Relaxed structures: FrPbF3

One point defect at a time was put into FrPbF3: F vacancy; Fr vacancy; Fr interstitial. The perfect cell has 30 atoms. Its lattice was held, and the atoms relaxed.

FrPbF3 (R3c), relaxed in r2SCAN (VASP):
{"group": "R3c", "cell": {"a": 6.912, "c": 16.398}, "sites": [["F", "18b", 0.0286, 0.4747, 0.0072], ["Fr", "6a", 0, 0, 0.0021], ["Pb", "6a", 0, 0, 0.2507]]}

A neutral F vacancy in FrPbF3 (R3c), 30-atom cell, spin-polarized, relaxed in r2SCAN (VASP):
29
Lattice="-3.4559 -5.9858 0 6.9118 0 0 0 0 16.3982" pbc="T T T"
Fr 3.446 -5.974 0.134
F 5.147 -2.76 0.144
F 3.16 -0.15 0.138
Pb -0.051 -4.016 1.393
F -1.763 -4.701 2.69
Fr 3.289 -2.102 2.711
F 1.355 -5.234 2.937
F 0.063 -2.179 2.944
Pb 6.618 -0.174 4.349
Fr -0.155 -4.1 5.441
F 3.061 -4.132 5.731
F 1.609 -0.868 5.737
Pb 3.525 -1.96 6.774
Fr -3.341 -5.906 8.344
F 5.019 -3.089 8.252
F 1.975 -2.618 8.302
F 3.708 -0.109 8.259
Pb 0.112 -3.924 9.526
F -1.374 -5.014 10.943
Fr 3.565 -1.926 10.939
F 1.768 -4.697 11.023
F -0.161 -2.093 10.999
Pb -3.371 -5.937 12.315
Fr 0.069 -3.954 13.692
F 5.284 -0.666 13.696
F 3.732 -4.114 13.794
F 1.518 -1.134 13.766
Pb 3.495 -1.967 15.029
F 2.005 -3.095 16.384

A neutral F vacancy in FrPbF3 (R3c), 30-atom cell, spin-polarized, relaxed in PBEsol (VASP):
29
Lattice="-3.427 -5.9358 0 6.8541 0 0 0 0 16.4018" pbc="T T T"
F 1.914 -3.149 0.022
F 3.07 -0.127 0.139
Fr 6.811 -0.011 0.101
F 5.127 -2.701 0.175
Pb -0.084 -4.003 1.439
Fr 3.269 -2.08 2.714
F -1.824 -4.704 2.784
F 1.396 -5.224 2.903
F 0.146 -2.147 2.96
Pb 6.634 -0.132 4.313
Fr -0.085 -4.042 5.456
F 3.06 -4.037 5.626
F 1.682 -0.749 5.694
Pb 3.52 -1.924 6.78
F 5.032 -3.106 8.206
Fr -3.297 -5.849 8.319
F 1.88 -2.596 8.321
F 3.773 -0.063 8.251
Pb 0.106 -3.898 9.557
Fr 3.514 -1.921 10.905
F -1.41 -5.051 10.958
F 1.823 -4.621 11.033
F -0.222 -2.029 10.989
Pb -3.372 -5.904 12.342
Fr 0.034 -3.94 13.685
F 5.134 -0.673 13.712
F 3.739 -4.059 13.812
F 1.495 -1.201 13.774
Pb 3.424 -1.976 15.066

A neutral Fr vacancy in FrPbF3 (R3c), 30-atom cell, spin-polarized, relaxed in r2SCAN (VASP):
29
Lattice="-3.4559 -5.9858 0 6.9118 0 0 0 0 16.3982" pbc="T T T"
F 1.749 -3.017 0.083
F 5.194 -2.963 0.083
F 3.424 -0.006 0.083
Pb 0 -3.991 1.397
Fr 3.456 -1.995 2.737
F 1.49 -4.991 2.906
F -1.611 -4.781 2.906
F 0.121 -2.2 2.906
Pb 0 0 4.048
F 3.383 -4.071 5.515
Fr 0 -3.991 5.541
F 5.29 -1.021 5.515
F 1.695 -0.895 5.515
Pb 3.456 -1.995 6.867
F 0.071 -5.976 8.272
F -1.755 -3.059 8.272
F 1.684 -2.936 8.272
Fr 0 0 8.279
Pb 0 -3.991 9.691
F -1.779 -5.085 11.039
F 1.837 -4.984 11.039
Fr 3.456 -1.995 11.043
F -0.058 -1.903 11.039
Pb 0 0 12.511
F 3.549 -3.784 13.663
F 1.86 -1.182 13.663
F 4.959 -1.02 13.663
Fr 0 -3.991 13.85
Pb 3.456 -1.995 15.174

A neutral Fr vacancy in FrPbF3 (R3c), 30-atom cell, spin-polarized, relaxed in PBEsol (VASP):
29
Lattice="-3.427 -5.9358 0 6.8541 0 0 0 0 16.4018" pbc="T T T"
F 1.74 -3.001 0.083
F 5.156 -2.928 0.083
F 3.385 -0.006 0.083
Pb 0 -3.957 1.399
Fr 3.427 -1.979 2.719
F 1.479 -4.983 2.91
F -1.628 -4.726 2.91
F 0.148 -2.163 2.91
Pb 0 0 4.065
Fr 0 -3.957 5.526
F 3.326 -4.032 5.528
F 5.256 -1.039 5.528
F 1.699 -0.864 5.528
Pb 3.427 -1.979 6.877
F 0.105 -5.932 8.277
F -1.763 -3.061 8.277
F 1.658 -2.878 8.277
Fr 0 0 8.267
Pb 0 -3.957 9.685
F -1.737 -5.049 11.043
F 1.814 -4.916 11.043
F -0.077 -1.907 11.043
Fr 3.427 -1.979 11.058
Pb 0 0 12.497
F 3.544 -3.775 13.661
F 1.812 -1.182 13.661
F 4.924 -0.979 13.661
Fr 0 -3.957 13.849
Pb 3.427 -1.979 15.172
